Relaxed structures: Cmcm ScSi(001) on Fm-3m CaF2(111)

4 cells of ScSi(001) on 6 of CaF2(111), with [100] along [10-1]; the film is strained by +0.9% and −3.7% in the plane and +1.7% along its normal. The learned potential PET-MAD placed the film on the substrate, for up to three pairs of terminations. DFT then relaxed up to 6 Å on each side of the interface, with the rest of the substrate held and the rest of the film rigid, and the same atoms of each slab alone.

The interface (36 Ca, 72 F, 28 Sc and 28 Si atoms), relaxed in r2SCAN+rVV10:
164
Lattice="3.8374 0 0 0 19.9395 0 0 0 44.8" pbc="T T F"
F 0.004 0.002 6.904
F 1.923 3.325 6.904
F 0.004 6.649 6.904
F 1.923 9.972 6.904
F 0.004 13.295 6.904
F 1.923 16.618 6.904
Ca 1.921 1.106 7.713
Ca 0.002 4.429 7.713
Ca 1.921 7.752 7.713
Ca 0.002 11.076 7.713
Ca 1.921 14.399 7.713
Ca 0.002 17.722 7.713
F 0.004 2.216 8.503
F 1.923 5.539 8.503
F 0.004 8.862 8.503
F 1.923 12.185 8.503
F 0.004 15.509 8.503
F 1.923 18.832 8.503
F 1.919 1.107 10.045
F 0 4.431 10.045
F 1.919 7.754 10.045
F 0 11.077 10.045
F 1.919 14.4 10.045
F 0 17.724 10.045
Ca 3.834 2.215 10.829
Ca 1.915 5.538 10.829
Ca 3.834 8.861 10.829
Ca 1.915 12.185 10.829
Ca 3.834 15.508 10.829
Ca 1.915 18.831 10.829
F 0 -0.002 11.618
F 1.919 3.322 11.618
F 0 6.645 11.618
F 1.919 9.968 11.618
F 0 13.291 11.618
F 1.919 16.615 11.618
F 0 2.216 13.189
F 1.919 5.539 13.189
F 0 8.862 13.189
F 1.919 12.185 13.189
F 0 15.508 13.189
F 1.919 18.832 13.189
Ca 0 0 13.972
Ca 1.919 3.323 13.972
Ca 0 6.646 13.972
Ca 1.919 9.97 13.972
Ca 0 13.293 13.972
Ca 1.919 16.616 13.972
F 1.919 1.108 14.755
F 0 4.431 14.755
F 1.919 7.754 14.755
F 0 11.077 14.755
F 1.919 14.401 14.755
F 0 17.724 14.755
F 0 0 16.322
F 1.919 3.323 16.322
F 0 6.646 16.322
F 1.919 9.97 16.322
F 0 13.293 16.322
F 1.919 16.616 16.322
Ca 1.919 1.108 17.105
Ca 0 4.431 17.105
Ca 1.919 7.754 17.105
Ca 0 11.077 17.105
Ca 1.919 14.401 17.105
Ca 0 17.724 17.105
F 0 2.216 17.889
F 1.919 5.539 17.889
F 0 8.862 17.889
F 1.919 12.185 17.889
F 0 15.508 17.889
F 1.919 18.832 17.889
F 0.039 4.426 19.421
F 1.88 14.396 19.422
F 1.895 1.112 19.468
F 1.974 7.738 19.477
F 0.025 11.082 19.468
F 3.783 17.708 19.477
Ca 0.012 2.242 20.211
Ca 1.978 5.539 20.248
Ca 1.908 12.212 20.212
Ca 3.778 15.509 20.249
Ca 0.073 8.819 20.259
Ca 1.847 18.789 20.259
F 3.741 0.008 21.001
F 1.973 3.402 21.027
F 2.018 9.978 21.001
F 3.784 13.372 21.027
F 0.072 6.516 21.076
F 1.847 16.488 21.078
F 0.102 2.354 22.489
F 0.293 8.62 22.54
F 1.818 12.325 22.489
F 1.633 18.593 22.541
F 2.099 5.598 22.903
F 3.657 15.568 22.904
Ca 3.83 0.085 23.27
Ca 1.928 10.054 23.27
Ca 2.108 3.257 23.368
Ca 3.651 13.227 23.369
F 1.918 1.049 23.646
Ca 0.175 6.63 23.637
F 0.003 11.018 23.643
Ca 1.744 16.603 23.636
F 0.327 4.162 24.496
F 2.516 8.254 24.509
F 1.595 14.132 24.496
F 3.254 18.218 24.506
Si 2.75 1.545 26.523
Sc 0.764 3.599 26.547
Si 3.019 11.516 26.523
Sc 1.167 13.569 26.547
Sc 2.825 8.441 26.576
Sc 2.946 18.409 26.575
Si 0.899 6.439 26.662
Si 1.035 16.408 26.663
Sc 0.901 0.744 28.416
Si 2.789 2.914 28.446
Sc 1.031 10.715 28.416
Si 2.98 12.884 28.446
Sc 2.832 5.715 28.51
Si 0.932 7.919 28.476
Sc 2.939 15.685 28.511
Si 1.001 17.889 28.477
Si 2.857 1.331 30.334
Si 2.913 11.301 30.334
Sc 0.93 3.546 30.357
Si 0.944 6.325 30.376
Sc 2.874 8.539 30.358
Sc 1.003 13.516 30.358
Si 0.989 16.295 30.376
Sc 2.897 18.508 30.358
Sc 0.967 0.707 32.224
Si 2.885 2.928 32.224
Sc 2.885 5.692 32.224
Si 0.966 7.913 32.224
Sc 0.967 10.677 32.224
Si 2.885 12.898 32.224
Sc 2.885 15.662 32.224
Si 0.966 17.882 32.224
Si 2.886 1.368 34.058
Sc 0.968 3.579 34.064
Si 0.968 6.353 34.058
Sc 2.887 8.563 34.064
Si 2.886 11.338 34.058
Sc 0.968 13.548 34.064
Si 0.968 16.323 34.058
Sc 2.887 18.533 34.064
Sc 0.968 0.743 35.949
Si 2.887 2.929 35.925
Sc 2.886 5.727 35.949
Si 0.968 7.914 35.925
Sc 0.968 10.712 35.949
Si 2.887 12.899 35.925
Sc 2.886 15.697 35.949
Si 0.968 17.884 35.925
Sc 0.969 3.541 37.738
Sc 2.887 8.526 37.738
Sc 0.969 13.511 37.738
Sc 2.887 18.496 37.738
Si 2.887 1.536 37.841
Si 0.969 6.521 37.841
Si 2.887 11.505 37.841
Si 0.969 16.49 37.841

The strained slab of Cmcm ScSi(001) alone (28 Sc and 28 Si atoms), relaxed in r2SCAN+rVV10:
56
Lattice="3.8374 0 0 0 19.9395 0 0 0 25.6" pbc="T T F"
Si 2.887 1.49 7.127
Si 0.969 6.475 7.127
Si 2.887 11.46 7.127
Si 0.969 16.445 7.127
Sc 0.969 3.497 7.241
Sc 2.887 8.482 7.241
Sc 0.969 13.467 7.24
Sc 2.887 18.452 7.241
Sc 0.969 0.7 9.035
Sc 2.887 5.685 9.035
Sc 0.969 10.67 9.035
Sc 2.887 15.655 9.035
Si 2.887 2.859 9.053
Si 0.969 7.844 9.053
Si 2.887 12.829 9.053
Si 0.969 17.814 9.053
Si 2.887 1.283 10.938
Sc 0.969 3.501 10.931
Si 0.969 6.268 10.938
Sc 2.887 8.486 10.931
Si 2.887 11.252 10.938
Sc 0.969 13.471 10.931
Si 0.969 16.237 10.938
Sc 2.887 18.456 10.931
Sc 0.969 0.662 12.803
Si 2.887 2.882 12.803
Sc 2.887 5.646 12.803
Si 0.968 7.867 12.803
Sc 0.969 10.631 12.803
Si 2.887 12.852 12.803
Sc 2.887 15.616 12.803
Si 0.968 17.837 12.803
Si 2.888 1.323 14.637
Sc 0.97 3.533 14.643
Si 0.97 6.308 14.637
Sc 2.889 8.518 14.643
Si 2.888 11.293 14.637
Sc 0.97 13.503 14.643
Si 0.97 16.278 14.637
Sc 2.889 18.488 14.643
Sc 0.97 0.697 16.528
Si 2.889 2.883 16.503
Sc 2.888 5.682 16.528
Si 0.97 7.868 16.503
Sc 0.97 10.667 16.528
Si 2.889 12.853 16.503
Sc 2.888 15.652 16.528
Si 0.97 17.838 16.503
Sc 0.971 3.496 18.317
Sc 2.889 8.48 18.317
Sc 0.971 13.465 18.317
Sc 2.889 18.45 18.317
Si 2.889 1.49 18.42
Si 0.971 6.475 18.42
Si 2.889 11.46 18.42
Si 0.971 16.445 18.42
